Relaxed structures: Cmcm YGe(010) on Im-3m W(111)

2 cells of YGe(010) on 2 of W(111), with [100] along [10-1]; the film is strained by +4.5% and −1.9% in the plane and −0.3% along its normal. The learned potential PET-MAD placed the film on the substrate, for up to three pairs of terminations. DFT then relaxed up to 6 Å on each side of the interface, with the rest of the substrate held and the rest of the film rigid, and the same atoms of each slab alone.

The strained slab of Cmcm YGe(010) alone (12 Ge and 12 Y atoms), relaxed in r2SCAN+rVV10:
24
Lattice="4.4673 0 0 0 7.7376 0 0 0 26.88" pbc="T T F"
Y 2.225 1.995 6.755
Y 2.225 5.864 6.756
Ge 4.459 0.061 7.143
Ge 4.459 3.929 7.144
Ge 4.459 1.996 9.014
Ge 4.459 5.864 9.014
Y 2.225 0.061 9.574
Y 2.225 3.93 9.574
Y 4.458 1.996 11.973
Y 4.458 5.865 11.973
Ge 2.225 0.061 12.538
Ge 2.225 3.93 12.538
Ge 2.225 1.997 14.346
Ge 2.225 5.866 14.346
Y 4.458 0.061 14.912
Y 4.458 3.93 14.912
Y 2.226 1.996 17.286
Y 2.226 5.865 17.286
Ge 4.457 0.063 17.875
Ge 4.457 3.931 17.875
Ge 4.46 1.998 19.714
Ge 4.46 5.867 19.714
Y 2.225 0.065 20.11
Y 2.225 3.933 20.11

The interface (12 Ge, 26 W and 12 Y atoms), relaxed in r2SCAN+rVV10:
50
Lattice="4.4673 0 0 0 7.7376 0 0 0 40.32" pbc="T T F"
W 2.238 3.865 6.889
W 0.005 7.734 6.889
W 2.24 1.286 7.62
W 0.007 5.154 7.62
W 0.004 2.573 8.407
W 2.238 6.442 8.407
W 2.238 3.867 9.377
W 0.004 7.735 9.377
W 2.237 1.288 10.293
W 0.003 5.157 10.293
W 0.002 2.579 11.203
W 2.235 6.447 11.203
W 0 0 12.126
W 2.234 3.869 12.126
W 2.234 1.28 13.05
W 0 5.162 13.044
W 0 2.578 13.932
W 2.234 6.444 13.944
W 2.234 3.88 14.831
W 0 7.729 14.867
W 2.234 1.29 15.789
W 0 5.152 15.804
W 0 2.584 16.631
W 2.233 6.42 16.719
W 0 0.091 17.429
W 2.233 3.774 17.432
Ge 2.233 7.581 19.117
Y 4.467 5.458 19.376
Y 4.466 1.832 19.864
Ge 2.233 3.68 19.874
Y 2.232 7.483 22.199
Y 2.232 3.66 22.53
Ge 4.465 1.664 22.924
Ge 4.465 5.624 22.896
Ge 4.466 3.646 24.723
Ge 4.466 7.515 24.723
Y 2.231 1.71 25.289
Y 2.231 5.579 25.289
Y 4.465 3.645 27.678
Y 4.465 7.514 27.678
Ge 2.232 1.711 28.244
Ge 2.232 5.579 28.244
Ge 2.234 3.647 30.019
Ge 2.234 7.515 30.019
Y 0 1.707 30.613
Y 0 5.576 30.613
Y 2.235 3.648 33.182
Y 2.235 7.517 33.182
Ge 0.003 1.716 33.443
Ge 0.003 5.585 33.443

The strained slab of Cmcm YGe(010) alone (12 Ge and 12 Y atoms), relaxed in r2SCAN+rVV10:
24
Lattice="4.4673 0 0 0 7.7376 0 0 0 28" pbc="T T F"
Ge 2.228 3.59 7.053
Ge 2.228 7.459 7.053
Y 4.461 1.654 7.272
Y 4.461 5.523 7.272
Y 2.227 3.582 9.856
Y 2.227 7.451 9.856
Ge 4.46 1.649 10.468
Ge 4.46 5.518 10.468
Ge 4.46 3.583 12.24
Ge 4.46 7.452 12.24
Y 2.225 1.648 12.806
Y 2.225 5.516 12.806
Y 4.459 3.583 15.195
Y 4.459 7.452 15.195
Ge 2.226 1.648 15.76
Ge 2.226 5.517 15.76
Ge 2.228 3.584 17.535
Ge 2.228 7.453 17.535
Y 4.461 1.645 18.129
Y 4.461 5.513 18.129
Y 2.229 3.586 20.698
Y 2.229 7.455 20.698
Ge 4.464 1.653 20.959
Ge 4.464 5.522 20.959
